Relaxed structures: FrAsSe3

One point defect at a time was put into FrAsSe3: Se-on-As antisite; Fr vacancy. The perfect cell has 30 atoms. Its lattice was held, and the atoms relaxed.

FrAsSe3 (P21), relaxed in PBEsol (VASP):
{"group": "P2_1", "cell": {"a": 5.029, "b": 7.903, "c": 8.611, "beta": 100.56}, "sites": [["As", "2a", 0.2776, 0.048, 0.7531], ["Fr", "2a", 0.0634, 0.9973, 0.1848], ["Se", "2a", 0.0996, 0.3992, 0.4197], ["Se", "2a", 0.4246, 0.6142, 0.444], ["Se", "2a", 0.4869, 0.8278, 0.8994]]}

A neutral Se-on-As antisite in FrAsSe3 (P21), 30-atom cell, spin-polarized, relaxed in r2SCAN (VASP):
30
Lattice="5.0469 8.1877 0.0379 6.6442 0 -8.695 -8.4965 0 -8.8087" pbc="T T T"
Se 0.581 2.762 -16.575
Fr 3.239 8.182 -15.848
As 1.315 4.509 -15.304
Se -2.118 3.196 -13.917
Se 2.972 3.345 -13.879
Se -0.519 4.909 -13.606
Se 4.577 5.005 -13.634
Se 1.42 7.222 -12.735
Se -4.949 0.898 -12.491
Se 0.302 0.922 -12.543
Se 6.909 7.427 -12.347
Se -1.535 0.149 -11.026
As -6.723 0.337 -10.843
As 3.414 0.344 -10.782
Fr -3.447 4.041 -10.424
Fr 6.655 4.058 -10.356
Fr 1.641 4.182 -10.401
Se -0.861 6.77 -9.599
Se 9.238 6.784 -9.523
Se 4.387 6.902 -9.478
Se 4.023 2.747 -7.896
Se -0.956 2.785 -7.878
Fr -3.383 0.063 -7.179
Fr 1.737 0.008 -6.935
As 4.86 4.419 -6.592
As -0.229 4.537 -6.625
Se 1.372 3.379 -5.152
Se 3.025 5.001 -4.952
Se -1.41 0.88 -3.739
Se 5.227 7.388 -3.505

A neutral Se-on-As antisite in FrAsSe3 (P21), 30-atom cell, spin-polarized, relaxed in PBEsol (VASP):
30
Lattice="5.0287 7.9028 0.0227 6.6444 0 -8.4349 -8.4416 0 -8.503" pbc="T T T"
Se 0.611 2.574 -15.985
Fr 3.209 7.883 -15.388
As 1.362 4.392 -14.789
Se 3.048 3.217 -13.4
Se -2.009 3.017 -13.307
Se -0.409 4.851 -13.077
Se 4.636 4.913 -13.124
Se 0.355 0.941 -12.431
Se 1.46 6.887 -12.305
Se -4.904 0.879 -12.185
Se 6.887 7.137 -11.99
Se -1.5 0.34 -10.823
As 3.411 0.392 -10.454
Fr -3.433 3.879 -10.002
Fr 6.646 3.898 -9.989
Fr 1.613 3.96 -10.04
Se 4.385 6.703 -9.382
Se -0.823 6.494 -9.277
Se 9.218 6.5 -9.252
Se -0.949 2.644 -7.594
Se 4.01 2.622 -7.645
Fr 1.712 7.902 -6.932
Fr 6.722 7.883 -6.759
As -0.191 4.428 -6.376
As 4.911 4.238 -6.288
Se 1.406 3.215 -4.938
Se 3.072 4.839 -4.67
Se -1.429 0.926 -3.679
Se 5.166 7.106 -3.448
As 1.77 0.359 -2.005

A neutral Fr vacancy in FrAsSe3 (P21), 30-atom cell, spin-polarized, relaxed in r2SCAN (VASP):
29
Lattice="5.0469 8.1877 0.0379 6.6442 0 -8.695 -8.4965 0 -8.8087" pbc="T T T"
Se 0.601 2.77 -16.59
As 1.327 4.526 -15.373
Se -2.085 3.277 -14.065
Se 2.994 3.36 -13.936
Se -0.517 4.93 -13.664
Se 4.627 4.96 -13.65
Se 0.21 0.821 -12.559
Se -4.82 0.89 -12.605
Se 1.866 7.442 -12.531
Se 6.856 7.371 -12.216
As -6.628 0.341 -10.931
As -1.656 0.332 -10.943
As 3.458 0.313 -10.782
Fr 1.575 4.104 -10.466
Fr -3.373 4.093 -10.415
Fr 6.557 4.007 -10.259
Se -0.789 6.799 -9.677
Se 9.283 6.738 -9.56
Se 4.146 6.832 -9.577
Se -0.945 2.681 -7.845
Se 3.9 2.893 -7.808
Fr 1.541 8.172 -7.046
Fr 6.78 8.17 -7.039
As -0.185 4.426 -6.605
As 4.719 4.563 -6.522
Se 1.37 3.296 -5.043
Se 2.948 4.969 -4.768
Se -1.398 0.871 -3.769
Se 5.276 7.414 -3.599

A neutral Fr vacancy in FrAsSe3 (P21), 30-atom cell, spin-polarized, relaxed in PBEsol (VASP):
29
Lattice="5.0287 7.9028 0.0227 6.6444 0 -8.4349 -8.4416 0 -8.503" pbc="T T T"
Se 0.675 2.769 -16.049
As 1.32 4.628 -14.9
Se -1.999 3.193 -13.685
Se 3.049 3.37 -13.634
Se -0.501 4.892 -13.123
Se 4.728 4.888 -13.146
Se -4.764 0.869 -12.358
Se 1.89 7.096 -12.298
Se 0.225 0.81 -12.185
Se 6.834 7.044 -11.801
As -1.682 0.288 -10.633
As 3.478 0.239 -10.361
Fr 1.632 3.905 -10.178
Fr -3.226 3.902 -10.071
Fr 6.494 3.784 -9.85
Se -0.655 6.523 -9.422
Se 9.26 6.266 -9.258
Se 4.127 6.525 -9.247
Se -0.9 2.533 -7.568
Se 3.81 2.783 -7.501
Fr 6.738 7.867 -6.903
Fr 1.56 7.884 -6.794
As -0.088 4.295 -6.363
As 4.657 4.506 -6.271
Se 1.404 3.134 -4.769
Se 2.956 4.841 -4.43
Se -1.431 0.876 -3.601
Se 5.225 7.1 -3.617
As 1.896 0.33 -2.166
